Relaxed point defects in LaBiOSe2 (P4/nmm)

Each is one defect in a periodic cell, named by the atoms that it adds and removes. Nearby atoms may have rearranged, and its site needn't be the most stable one. Unless it was free, the lattice is the bulk crystal's, which may come from another functional.

One O vacancy (Bi32La32O31Se64, charge +2), relaxed in r2SCAN+rVV10:
159
Lattice="-16.4921 0 0 0 -16.4921 0 -8.2461 -8.2461 14.6289" pbc="T T T"
O -15.324 -13.537 0
O -11.475 -13.537 0.001
O -9.323 -11.385 0.002
O -0.983 -11.384 -0.001
O -5.152 -11.348 -0.001
O -15.451 -9.286 0.009
O -11.347 -9.287 0.009
O -7.226 -9.289 0.001
O -3.08 -9.288 -0.001
O -13.398 -7.215 0.004
O -9.284 -7.215 0.002
O -5.153 -7.216 0
O -1.021 -7.215 0.002
O -15.451 -5.143 0.008
O -11.347 -5.143 0.008
O -7.226 -5.142 0
O -3.08 -5.143 0
O -9.322 -3.046 0
O -0.984 -3.046 0
O -15.324 -0.893 -0.001
O -11.475 -0.894 0.001
O -9.276 -15.461 0.057
O -1.031 -15.462 0.054
La -7.174 -15.461 1.231
La -3.131 -15.462 1.23
La -15.442 -11.349 1.208
La -11.357 -11.35 1.209
La -7.216 -11.347 1.206
La -3.088 -11.347 1.204
La -15.461 -7.214 1.225
La -11.335 -7.214 1.225
La -7.217 -7.216 1.211
La -3.088 -7.216 1.21
La -15.442 -3.08 1.208
La -11.356 -3.08 1.208
La -7.216 -3.084 1.205
La -3.09 -3.084 1.205
La -15.645 -15.461 1.378
La -11.155 -15.461 1.38
Se -13.402 -17.454 2.693
Se -13.401 -13.469 2.695
Se -17.513 -9.288 2.74
Se -13.395 -9.298 2.742
Se -9.28 -9.287 2.741
Se -17.513 -5.138 2.74
Se -13.396 -5.126 2.743
Se -9.281 -5.139 2.74
Se -17.549 -17.542 2.764
Se -9.252 -17.542 2.763
Se -5.152 -17.532 2.753
Se -17.546 -13.381 2.763
Se -9.254 -13.379 2.763
Se -5.149 -13.385 2.752
Se -5.152 -9.276 2.75
Se -5.152 -5.151 2.75
Bi -17.532 -17.526 5.422
Bi -13.405 -17.512 5.359
Bi -9.276 -17.527 5.421
Bi -5.158 -17.524 5.391
Bi -17.532 -13.399 5.422
Bi -13.403 -13.416 5.361
Bi -9.276 -13.398 5.422
Bi -5.156 -13.4 5.39
Bi -17.518 -9.276 5.372
Bi -13.402 -9.276 5.382
Bi -9.288 -9.277 5.372
Bi -5.157 -9.26 5.379
Bi -17.519 -5.156 5.37
Bi -13.403 -5.156 5.382
Bi -9.289 -5.155 5.371
Bi -5.158 -5.173 5.378
Se -19.588 -19.584 5.832
Se -15.464 -19.578 5.813
Se -11.351 -19.577 5.807
Se -7.224 -19.584 5.834
Se -19.591 -15.461 5.824
Se -15.465 -15.463 5.793
Se -11.349 -15.464 5.793
Se -7.223 -15.462 5.823
Se -19.588 -11.34 5.836
Se -15.462 -11.348 5.807
Se -11.35 -11.348 5.811
Se -7.226 -11.342 5.83
Se -19.59 -7.218 5.85
Se -15.465 -7.216 5.819
Se -11.347 -7.215 5.819
Se -7.225 -7.216 5.849
Se -17.517 -17.524 8.796
Se -13.391 -17.523 8.781
Se -9.268 -17.525 8.794
Se -5.147 -17.521 8.805
Se -17.516 -13.396 8.793
Se -13.392 -13.397 8.779
Se -9.268 -13.393 8.798
Se -5.146 -13.398 8.807
Se -17.524 -9.269 8.821
Se -13.393 -9.272 8.812
Se -9.262 -9.27 8.819
Se -5.144 -9.271 8.835
Se -17.523 -5.157 8.814
Se -13.393 -5.155 8.81
Se -9.26 -5.159 8.823
Se -5.145 -5.155 8.835
Bi -19.576 -19.577 9.207
Bi -7.213 -19.577 9.208
Bi -19.58 -15.459 9.238
Bi -7.213 -15.461 9.239
Bi -19.577 -11.342 9.207
Bi -7.213 -11.341 9.208
Bi -15.456 -7.214 9.247
Bi -11.335 -7.214 9.248
Bi -15.457 -19.591 9.259
Bi -11.335 -19.592 9.257
Bi -15.439 -15.459 9.251
Bi -11.351 -15.461 9.25
Bi -15.456 -11.329 9.258
Bi -11.336 -11.329 9.259
Bi -19.593 -7.213 9.271
Bi -7.197 -7.215 9.267
Se -19.564 -19.558 11.866
Se -15.476 -19.595 11.89
Se -11.327 -19.594 11.889
Se -7.234 -19.559 11.866
Se -19.574 -15.464 11.876
Se -15.463 -15.464 11.879
Se -11.338 -15.464 11.878
Se -7.227 -15.464 11.877
Se -19.563 -11.362 11.865
Se -7.234 -11.362 11.866
Se -15.476 -11.334 11.889
Se -11.327 -11.335 11.889
Se -19.653 -7.212 11.937
Se -15.489 -7.219 11.887
Se -11.313 -7.219 11.889
Se -7.146 -7.215 11.933
La -21.645 -21.462 13.251
La -21.644 -9.46 13.25
La -17.534 -21.665 13.423
La -9.265 -21.664 13.42
La -13.4 -21.645 13.406
La -21.645 -17.483 13.4
La -17.531 -17.525 13.425
La -13.4 -17.528 13.419
La -9.267 -17.524 13.424
La -21.645 -13.44 13.399
La -17.531 -13.399 13.424
La -13.399 -13.398 13.418
La -9.268 -13.399 13.424
La -17.534 -9.258 13.422
La -13.4 -9.279 13.405
La -9.265 -9.258 13.421
O -13.399 -23.708 14.626
O -15.472 -21.655 14.622
O -11.327 -21.655 14.621
O -21.645 -19.583 14.575
O -21.645 -11.339 14.573
O -13.399 -11.331 14.627
O -15.472 -9.267 14.622
O -11.328 -9.268 14.621
